Relaxed surfaces of Ge3Ir2Se3 (R-3)

Miller indices refer to the conventional cell with roughly a = 12.2 Å, c = 15.0 Å. A slab's termination, or an adsorbate's site, needn't be the most stable one. Unless it was free, the lattice is the bulk crystal's, which may come from another functional.

A (10-11) slab (24 Ge, 16 Ir and 24 Se atoms), relaxed in r2SCAN with the first 32 atoms held:
64
Lattice="8.6101 0 0 -0.0317 8.61 0 0 0 30.3455" pbc="T T F"
Se 3.029 1.319 11.49
Ge 5.542 1.497 11.505
Ge 2.941 7.207 11.471
Se 5.455 7.386 11.487
Se 7.271 4.359 12.713
Ge 1.382 4.34 12.778
Se 8.554 7.444 12.758
Ge 8.535 1.347 12.937
Ir 2.049 2.208 13.627
Ir 6.38 2.167 13.641
Ir 2.101 6.485 13.614
Ir 6.378 6.499 13.681
Ge 4.244 5.653 14.343
Ge 5.695 0.041 14.499
Se 4.237 3.139 14.522
Se 2.977 0.035 14.576
Ge 1.221 2.919 15.776
Se 7.318 3.099 15.817
Se 1.134 5.638 15.77
Ge 7.231 5.817 15.811
Se 5.507 0.091 17.011
Ge 2.788 0.085 17.088
Se 4.215 5.597 17.065
Ge 4.208 3.084 17.243
Ir 2.073 2.237 17.906
Ir 2.071 6.569 17.946
Ir 6.351 2.251 17.973
Ir 6.403 6.529 17.96
Ge 8.527 7.389 18.65
Se 8.508 1.292 18.829
Ge 7.07 4.396 18.809
Se 1.181 4.377 18.874
Ge 1.352 3.005 7.009
Se 1.24 5.763 7.021
Se 7.261 3.128 7.128
Ge 7.593 5.449 7.599
Se 5.435 0.111 8.28
Se 4.238 5.553 8.457
Ge 2.971 0.126 8.701
Ge 4.2 3.227 8.94
Ir 2.066 2.294 9.229
Ir 6.42 6.539 9.334
Ir 2.086 6.606 9.311
Ir 6.31 2.277 9.379
Ge 8.545 7.452 9.993
Se 8.511 1.323 10.157
Se 1.177 4.392 10.234
Ge 7.078 4.385 10.237
Se 5.408 7.438 20.049
Se 2.953 1.368 20.11
Ge 5.511 1.514 20.096
Ge 2.889 7.288 20.051
Se 7.287 4.386 21.427
Se 8.522 7.49 21.38
Ge 1.332 4.365 21.466
Ge 8.51 1.377 21.614
Ir 2.108 6.568 22.136
Ir 6.28 6.566 22.13
Ir 2.1 2.174 22.162
Ir 6.3 2.183 22.182
Ge 4.211 5.615 22.627
Ge 5.526 0.045 22.909
Se 4.208 3.213 23.018
Se 2.95 0.052 23.219

A (0001) slab (36 Ge, 24 Ir and 36 Se atoms), relaxed in r2SCAN:
96
Lattice="12.1541 0 0 -6.0771 10.5258 0 0 0 29.3207" pbc="T T F"
Se -3.771 9.991 7.209
Se 0.644 5.187 7.349
Se 1.196 8.678 7.252
Se 8.27 1.276 8.126
Se 2.998 2.813 8.186
Se 6.916 6.519 8.153
Ir -5.846 10.427 8.478
Ir 0.04 10.521 8.525
Ir 9.036 5.238 8.631
Ir 2.896 5.271 8.57
Ge 2.545 7.633 8.83
Ge -2.073 9.457 8.821
Ge -0.879 4.432 8.899
Ge 4.934 1.879 9.488
Ge 5.127 5.344 9.512
Ge 10.184 0.04 9.564
Ge 8.13 3.276 9.583
Ge 1.127 1.731 9.704
Ge 7.064 8.588 9.726
Ge 0.944 9.969 10.601
Ge 2.026 4.755 10.664
Ge -2.982 6.341 10.678
Ir 0.005 3.492 10.928
Ir 6.067 3.529 10.851
Ir -3.022 8.72 10.918
Ir 3.015 8.819 10.87
Se 2.983 0.741 11.116
Se 10.021 2.174 11.093
Se 5.197 7.57 11.091
Se -0.831 9.003 12.144
Se 6.906 1.574 12.192
Se 3.966 3.759 12.185
Se 7.34 5.22 12.189
Se -1.282 5.266 12.188
Se 2.144 6.78 12.161
Se 0.86 2.941 13.232
Se -3.936 8.298 13.226
Se 3.09 9.798 13.205
Ir 3.065 1.719 13.434
Ir 9.124 1.791 13.425
Ir 0.006 7.019 13.442
Ir 6.035 7.025 13.419
Ge 5.174 0.63 13.767
Ge 9.001 4.151 13.771
Ge 4.047 5.734 13.765
Ge -0.927 1.804 14.564
Ge 4.96 8.827 14.564
Ge -4.046 10.417 14.574
Ge -2.031 7.126 14.747
Ge 0.927 5.213 14.756
Ge 1.117 8.715 14.757
Ge 3.153 2.866 15.55
Ge 8.107 1.283 15.556
Ge 6.98 6.387 15.554
Ir 3.03 5.226 15.895
Ir 9.089 5.298 15.887
Ir 0.042 10.518 15.901
Ir 6.071 10.524 15.879
Se -0.86 4.077 16.089
Se 2.987 7.745 16.116
Se -2.141 9.245 16.095
Se 1.282 1.751 17.132
Se 4.815 1.798 17.132
Se 8.188 3.258 17.136
Se 5.248 5.443 17.129
Se 10.01 0.238 17.159
Se 6.908 8.54 17.177
Se 2.134 4.843 18.228
Se -2.983 6.276 18.205
Se 0.88 9.973 18.23
Ir -0.005 3.525 18.392
Ir -3.055 8.823 18.402
Ir 6.087 3.489 18.47
Ir 3.062 8.724 18.45
Ge 2.982 0.676 18.643
Ge 10.128 2.262 18.657
Ge 5.133 7.574 18.72
Ge -1.127 5.286 19.617
Ge -0.987 8.955 19.595
Ge 4.024 3.741 19.737
Ge 7.027 1.673 19.809
Ge 7.22 5.138 19.832
Ge 1.97 6.977 19.757
Ge 0.879 2.585 20.422
Ge -4.004 8.086 20.499
Ge 3.532 9.91 20.49
Ir 3.118 1.779 20.69
Ir 9.258 1.746 20.75
Ir 6.037 7.022 20.796
Ir -0.231 7.116 20.843
Se 9.156 4.204 21.134
Se 5.238 0.498 21.168
Se 3.884 5.741 21.195
Se -0.644 1.83 21.972
Se -2.307 7.552 22.112
Se 4.881 8.865 22.069

A (10-11) slab (24 Ge, 16 Ir and 24 Se atoms), relaxed in r2SCAN with the first 32 atoms held:
64
Lattice="8.6101 0 0 -0.0317 8.61 0 0 0 30.3329" pbc="T T F"
Ge 1.253 2.888 11.464
Se 7.349 3.067 11.505
Se 1.166 5.606 11.459
Ge 7.263 5.785 11.5
Se 5.539 0.059 12.7
Ge 2.82 0.054 12.777
Se 4.246 5.565 12.754
Ge 4.24 3.052 12.932
Ir 2.105 2.206 13.594
Ir 2.103 6.537 13.634
Ir 6.435 6.497 13.649
Ir 6.383 2.219 13.662
Ge 8.559 7.357 14.338
Se 8.539 1.261 14.517
Ge 7.101 4.365 14.497
Se 1.213 4.346 14.563
Se 3.029 1.319 15.789
Ge 5.542 1.497 15.804
Ge 2.941 7.207 15.77
Se 5.455 7.386 15.785
Se 7.271 4.359 17.011
Ge 1.382 4.34 17.077
Se 8.554 7.444 17.057
Ge 8.535 1.347 17.236
Ir 2.049 2.208 17.925
Ir 6.38 2.167 17.94
Ir 2.101 6.485 17.912
Ir 6.378 6.499 17.98
Ge 4.244 5.653 18.642
Ge 5.695 0.041 18.797
Se 4.237 3.139 18.821
Se 2.977 0.035 18.874
Ge 2.875 7.186 6.986
Se 2.996 1.352 7.058
Se 5.53 7.32 7.067
Ge 5.272 1.008 7.614
Se 7.401 4.323 8.271
Se 0.006 7.515 8.461
Ge 1.256 4.338 8.688
Ge 8.593 1.22 8.937
Ir 2.173 6.488 9.229
Ir 6.445 2.126 9.337
Ir 2.091 2.196 9.296
Ir 6.467 6.473 9.362
Ge 4.307 5.635 9.89
Se 4.29 3.138 10.179
Se 3.011 8.601 10.233
Ge 5.717 8.575 10.236
Se 1.173 5.618 20.047
Ge 1.266 2.916 20.071
Se 7.331 3.082 20.108
Ge 7.255 5.76 20.062
Se 5.446 0.107 21.415
Se 4.2 5.583 21.374
Ge 2.789 0.095 21.474
Ge 4.211 3.086 21.638
Ir 1.979 6.518 22.115
Ir 6.422 6.518 22.121
Ir 2.009 2.291 22.174
Ir 6.418 2.292 22.174
Ge 8.51 7.474 22.609
Ge 7.214 4.42 22.891
Se 8.511 1.258 23.015
Se 1.168 4.402 23.223

A (10-14) slab (36 Ge, 24 Ir and 36 Se atoms), relaxed in r2SCAN:
96
Lattice="12.1541 0 0 0 14.8948 0 0 0 27.4489" pbc="T T F"
Se 9.891 1.163 7.19
Se 0.568 13.591 8.033
Ge 8.257 2.352 8.439
Ir 12.031 1.145 8.538
Se 3.964 0.069 8.583
Ir 6.108 1.283 8.63
Se 9.11 13.366 9.134
Ge 11.332 3.205 9.374
Ge 2.04 1.616 9.592
Ge 9.214 6.019 9.714
Se 0.848 4.835 9.946
Se 7.391 7.473 10.119
Se 10.989 7.608 10.117
Ge 1.074 12.591 10.111
Ge 7.243 14.756 10.124
Ir 9.183 3.715 10.218
Ge 10.977 14.814 10.225
Ge 5.131 2.629 10.26
Ir 3.031 3.708 10.299
Se 5.134 9.938 10.343
Ir 3.094 11.337 10.327
Ir 9.032 11.259 10.364
Se 3.895 6.095 10.584
Ge 4.045 13.487 10.609
Se 9.161 1.429 11.249
Ge 9.219 9.057 11.302
Ge 6.891 11.462 11.319
Se 6.928 3.933 11.44
Se 2.129 0.111 11.725
Ir 6.069 13.664 11.942
Ir 0.056 6.221 11.951
Ir 6.075 6.244 11.965
Ge 2.181 7.28 11.95
Ir 12.122 13.653 11.976
Ge 10.106 12.373 12.11
Se 10.037 4.968 12.262
Se 5.236 1.059 12.535
Ge 5.14 8.409 12.512
Ge 2.976 10.905 12.613
Se 3.013 3.544 12.693
Ge 8.102 6.608 13.191
Se 8.2 13.874 13.243
Se 6.929 9.908 13.481
Ir 3.05 8.751 13.639
Ge 6.957 2.426 13.723
Ge 1.09 4.873 13.661
Ge 11.274 7.564 13.726
Ir 9.147 8.678 13.695
Se 1.289 12.406 13.722
Se 4.788 12.48 13.727
Ir 3.027 1.24 13.81
Ir 9.084 1.313 13.754
Ge 4.987 5.117 13.788
Se 11.302 0.083 13.967
Se 10.032 11.012 14.206
Ge 10.129 3.383 14.258
Se 3.064 6.447 14.756
Ge 3.101 13.981 14.836
Ge 0.937 1.582 14.937
Se 0.841 8.931 14.914
Se 8.194 5.023 15.187
Ge 8.126 12.513 15.338
Ge 3.896 2.711 15.499
Ir 0.002 3.747 15.484
Ir 6.021 3.77 15.498
Ir 0.009 11.222 15.507
Ir 6.109 11.232 15.472
Se 3.948 9.88 15.724
Se 11.304 6.058 16.009
Ge 9.012 0.933 16.146
Ge 11.34 13.424 16.13
Se 9.07 8.562 16.2
Ge 2.032 11.399 16.84
Se 2.182 3.896 16.865
Se 0.943 0.053 17.106
Ir 2.983 13.548 17.122
Ir 9.199 13.627 17.085
Ir 3.046 6.283 17.15
Ir 9.048 6.276 17.231
Ge 0.946 7.362 17.189
Ge 7.254 10.072 17.224
Se 7.242 2.383 17.332
Se 10.84 2.518 17.33
Ge 10.988 10.129 17.324
Ge 5.003 12.294 17.338
Se 5.229 5.156 17.503
Ge 9.017 3.971 17.735
Ge 4.037 8.375 17.857
Ge 6.899 6.786 18.075
Se 9.121 11.519 18.314
Ir 12.123 8.708 18.819
Ir 6.2 8.845 18.911
Se 2.114 9.922 18.866
Ge 9.974 7.639 19.01
Se 5.509 11.295 19.416
Se 8.34 8.827 20.259

A (31-42) slab (48 Ge, 32 Ir and 48 Se atoms), relaxed in r2SCAN:
128
Lattice="8.6101 0 0 0.1266 27.2573 0 0 0 27.5279" pbc="T T F"
Se 0.033 2.848 7.236
Ir 2.037 2.683 8.526
Ir 6.643 2.675 8.536
Ge 7.269 6.747 8.995
Se 4.34 11.011 9.093
Se 1.382 6.58 9.161
Se 3.146 20.352 9.226
Ge 4.35 2.401 9.32
Se 7.553 9.842 9.347
Ge 0.159 24.855 9.38
Se 5.597 23.644 9.553
Ge 5.684 14.387 9.726
Se 0.149 22.346 9.739
Ge 7.331 0.847 9.814
Ir 6.447 12.098 9.846
Ge 5.452 20.176 9.782
Ir 6.627 25.845 9.841
Se 1.244 0.959 9.916
Ge 1.274 10.012 9.892
Ir 2.233 12.169 9.86
Se 3.141 14.504 9.857
Ge 3.06 17.74 9.938
Se 5.79 17.841 9.889
Ir 2.239 25.892 9.857
Ge 3.214 23.799 10
Ge 1.435 4.313 10.131
Se 7.354 4.308 10.091
Se 4.426 27.046 10.139
Ge 4.354 8.693 10.15
Ge 8.635 12.81 10.308
Ir 6.518 8.083 10.924
Ir 2.209 8.158 10.985
Ir 6.585 21.8 11.052
Ir 2.313 21.91 11.098
Se 4.334 2.952 11.799
Ge 0.16 16.83 11.972
Se 3.11 12.066 12.077
Ge 5.753 12.17 12.059
Ge 4.431 21.524 12.143
Se 1.357 25.703 12.11
Ge 7.316 25.745 12.067
Se 8.627 7.594 12.163
Se 5.629 15.409 12.222
Se 7.428 1.757 12.314
Ge 5.635 6.33 12.297
Ge 3.138 15.44 12.298
Ir 2.324 17.703 12.267
Ir 6.641 17.722 12.333
Ge 1.33 1.856 12.436
Ir 2.153 4.108 12.423
Ge 7.484 19.998 12.364
Ir 6.483 4.108 12.457
Se 0.098 14.193 12.489
Se 1.359 20.073 12.531
Se 3.141 6.396 12.57
Ge 4.305 0.401 12.657
Se 5.635 9.764 12.748
Ge 2.923 9.624 12.802
Se 7.462 23.359 12.789
Se 4.425 18.851 12.931
Ge 1.53 23.311 12.868
Ge 0.03 5.05 13.028
Ir 2.266 13.689 13.735
Ir 2.166 0.034 13.75
Ir 6.539 13.635 13.778
Ir 6.565 27.237 13.793
Ge 0.065 8.619 14.5
Se 4.407 22.074 14.597
Ge 5.783 4.045 14.726
Se 1.37 17.567 14.739
Ge 7.302 17.615 14.659
Se 3.07 3.904 14.78
Ge 4.4 13.267 14.871
Se 5.564 7.273 14.958
Se 7.472 20.853 14.997
Se 0.124 26.733 15.039
Ir 2.222 9.561 15.071
Ir 6.552 9.561 15.105
Ge 7.375 11.813 15.092
Ge 3.07 7.339 15.231
Se 1.277 11.911 15.214
Ge 1.348 20.927 15.164
Ir 2.191 23.204 15.195
Ge 5.694 25.486 15.23
Ir 6.507 23.223 15.261
Se 3.202 25.516 15.306
Se 0.078 6.075 15.365
Se 7.475 15.223 15.418
Ge 4.401 19.401 15.384
Ge 2.952 1.498 15.469
Se 5.595 1.602 15.451
Ge 1.516 15.181 15.461
Ge 8.672 24.095 15.556
Se 4.371 10.716 15.729
Ir 6.518 19.016 16.43
Ir 6.496 5.511 16.543
Ir 2.247 19.126 16.476
Ir 2.187 5.586 16.604
Ge 0.07 0.858 17.22
Ge 4.351 4.975 17.378
Se 1.351 9.36 17.437
Ge 7.27 9.355 17.397
Se 4.406 13.88 17.388
Ge 5.617 17.127 17.528
Ge 7.431 3.656 17.636
Se 7.462 12.71 17.612
Se 3.042 23.085 17.639
Ge 5.772 23.186 17.59
Ir 6.472 1.499 17.668
Ir 2.258 1.571 17.681
Ge 1.374 12.821 17.714
Ir 6.593 15.034 17.671
Ir 2.205 15.081 17.687
Ge 3.38 20.75 17.746
Se 5.691 26.422 17.671
Se 8.682 18.58 17.789
Ge 3.148 26.539 17.801
Se 3.235 17.282 17.975
Ge 8.672 16.07 18.148
Se 1.152 3.827 18.181
Ge 4.355 11.267 18.208
Se 5.686 20.574 18.302
Se 4.365 2.657 18.435
Se 7.323 7.088 18.367
Ge 1.436 6.921 18.533
Ir 2.062 10.994 18.992
Ir 6.668 10.985 19.002
Se 0.062 10.82 20.292

A (10-11) slab (48 Ge, 32 Ir and 48 Se atoms), relaxed in r2SCAN:
128
Lattice="8.6101 0 0 0.0633 17.2201 0 0 0 31.574" pbc="T T F"
Se 7.355 11.677 7.042
Ge 7.253 14.34 6.971
Se 1.393 14.234 7.055
Ge 1.043 11.946 7.6
Se 4.336 9.828 8.241
Se 4.317 1.261 8.389
Se 7.501 0.065 8.472
Se 7.49 8.538 8.508
Ge 4.317 7.346 8.698
Ge 4.386 15.956 8.658
Ge 1.239 0.062 8.947
Ge 1.242 8.602 8.941
Ir 6.537 15.065 9.198
Ir 6.502 10.748 9.328
Ir 2.153 10.771 9.32
Ir 2.245 15.147 9.286
Ir 6.431 2.112 9.437
Ir 6.433 6.513 9.445
Ir 2.202 2.124 9.467
Ir 2.215 6.533 9.453
Ge 5.681 12.921 9.849
Ge 5.631 4.31 10.006
Ge 0.016 2.896 10.107
Se 3.134 4.322 10.223
Se 8.622 5.533 10.151
Ge 8.609 11.47 10.225
Se 3.186 12.932 10.154
Se 8.649 14.208 10.212
Se 3.076 1.274 11.543
Ge 5.775 1.353 11.54
Ge 2.964 7.366 11.521
Se 5.638 7.432 11.5
Se 3.125 9.896 11.483
Ge 5.817 9.976 11.461
Ge 2.967 15.952 11.469
Se 5.667 16.063 11.45
Se 0.071 3.08 12.685
Ge 0.078 5.75 12.742
Se 0.101 11.692 12.708
Se 5.619 12.962 12.719
Ge 0.096 14.417 12.744
Se 5.578 4.346 12.776
Ge 3.075 4.358 12.942
Ge 3.125 12.969 12.92
Ir 2.223 6.493 13.613
Ir 6.569 6.477 13.646
Ir 2.262 10.831 13.642
Ir 6.536 10.762 13.636
Ir 2.256 15.101 13.58
Ir 6.588 15.103 13.624
Ir 2.224 2.222 13.676
Ir 6.515 2.168 13.674
Ge 7.359 0.032 14.345
Ge 7.395 8.633 14.33
Se 1.259 0.063 14.518
Ge 4.372 1.513 14.52
Se 1.293 8.679 14.517
Ge 4.403 10.101 14.484
Se 4.378 7.377 14.579
Se 4.402 15.992 14.554
Ge 1.504 3.06 15.821
Se 7.403 3.132 15.807
Se 1.337 5.579 15.799
Ge 7.235 5.648 15.781
Ge 1.533 11.666 15.793
Se 7.431 11.735 15.775
Se 1.366 14.183 15.767
Ge 7.264 14.255 15.753
Se 4.366 1.323 17.02
Se 4.391 9.938 16.995
Se 7.446 0.032 17.056
Ge 4.365 7.214 17.09
Se 7.476 8.636 17.057
Ge 4.396 15.802 17.054
Ge 1.346 0.063 17.229
Ge 1.374 8.681 17.244
Ir 6.507 6.483 17.932
Ir 2.233 6.552 17.938
Ir 2.199 10.838 17.928
Ir 2.253 15.146 17.9
Ir 6.544 15.093 17.898
Ir 2.181 2.211 17.95
Ir 6.512 2.214 17.994
Ir 6.545 10.822 17.961
Ge 5.694 12.956 18.632
Ge 5.644 4.346 18.654
Ge 0.062 2.897 18.83
Ge 0.08 11.565 18.832
Se 3.19 12.969 18.798
Se 3.149 4.353 18.855
Se 0.057 5.623 18.866
Se 0.088 14.235 18.889
Ge 2.993 15.962 20.034
Se 5.692 16.041 20.031
Se 3.102 1.252 20.124
Ge 5.801 1.363 20.105
Ge 2.951 7.339 20.113
Se 5.644 7.419 20.091
Se 3.13 9.883 20.074
Ge 5.804 9.949 20.053
Ge 0.159 5.845 21.349
Se 0.12 3.107 21.362
Se 5.582 4.383 21.42
Se 0.146 11.782 21.423
Se 5.634 12.993 21.351
Ge 0.143 14.418 21.467
Ge 3.138 13.005 21.568
Ge 3.087 4.394 21.725
Ir 2.335 10.802 22.129
Ir 6.554 10.781 22.122
Ir 2.337 15.203 22.137
Ir 6.566 15.191 22.107
Ir 2.267 6.566 22.246
Ir 6.523 2.168 22.288
Ir 6.615 6.544 22.254
Ir 2.232 2.249 22.376
Ge 7.466 0.033 22.627
Ge 7.527 8.712 22.633
Ge 4.383 1.359 22.916
Ge 4.451 9.969 22.876
Se 1.204 0.03 23.102
Se 1.278 8.776 23.066
Se 4.451 16.053 23.185
Se 4.432 7.487 23.333
Ge 7.725 5.368 23.974
Se 7.376 3.081 24.519
Se 1.413 5.638 24.532
Ge 1.516 2.975 24.603
